Relaxed crystal structures

YHgTl (P-3m1), relaxed in r2SCAN:
{"group": "P-3m1", "cell": {"a": 4.831, "c": 7.65}, "sites": [["Y", "2c", 0, 0, 0.232], ["Hg", "2d", "1/3", "2/3", 0.0266], ["Tl", "2d", "1/3", "2/3", 0.4331]]}

HfHg2 (I4/mmm), relaxed in r2SCAN:
{"group": "I4/mmm", "cell": {"a": 3.177, "c": 12.473}, "sites": [["Hf", "2a", 0, 0, 0], ["Hg", "4e", 0, 0, 0.3372]]}

BaHgSn (P-6m2), relaxed in r2SCAN:
{"group": "P-6m2", "cell": {"a": 4.881, "c": 5.026}, "sites": [["Ba", "1a", 0, 0, 0], ["Hg", "1d", "1/3", "2/3", 0.5], ["Sn", "1f", "2/3", "1/3", 0.5]]}

BaHgPb (P-6m2), relaxed in r2SCAN:
{"group": "P-6m2", "cell": {"a": 5.276, "c": 8.411}, "sites": [["Ba", "1a", 0, 0, 0], ["Ba", "1b", 0, 0, 0.5], ["Hg", "2h", "1/3", "2/3", 0.3106], ["Pb", "2i", "2/3", "1/3", 0.2111]]}

BaHgPb (P3m1), relaxed in r2SCAN:
{"group": "P3m1", "cell": {"a": 4.996, "c": 5.021}, "sites": [["Ba", "1a", 0, 0, 0], ["Hg", "1b", "1/3", "2/3", 0.5426], ["Pb", "1c", "2/3", "1/3", 0.477]]}

MgZr2Hg3 (P4/mmm), relaxed in r2SCAN:
{"group": "P4/mmm", "cell": {"a": 3.218, "c": 12.06}, "sites": [["Mg", "1a", 0, 0, 0], ["Hg", "2h", 0.5, 0.5, 0.1578], ["Zr", "2g", 0, 0, 0.3281], ["Hg", "1d", 0.5, 0.5, 0.5]]}

MgHf2Hg3 (P4/mmm), relaxed in r2SCAN:
{"group": "P4/mmm", "cell": {"a": 3.182, "c": 12.095}, "sites": [["Mg", "1a", 0, 0, 0], ["Hg", "2h", 0.5, 0.5, 0.1606], ["Hf", "2g", 0, 0, 0.3293], ["Hg", "1d", 0.5, 0.5, 0.5]]}
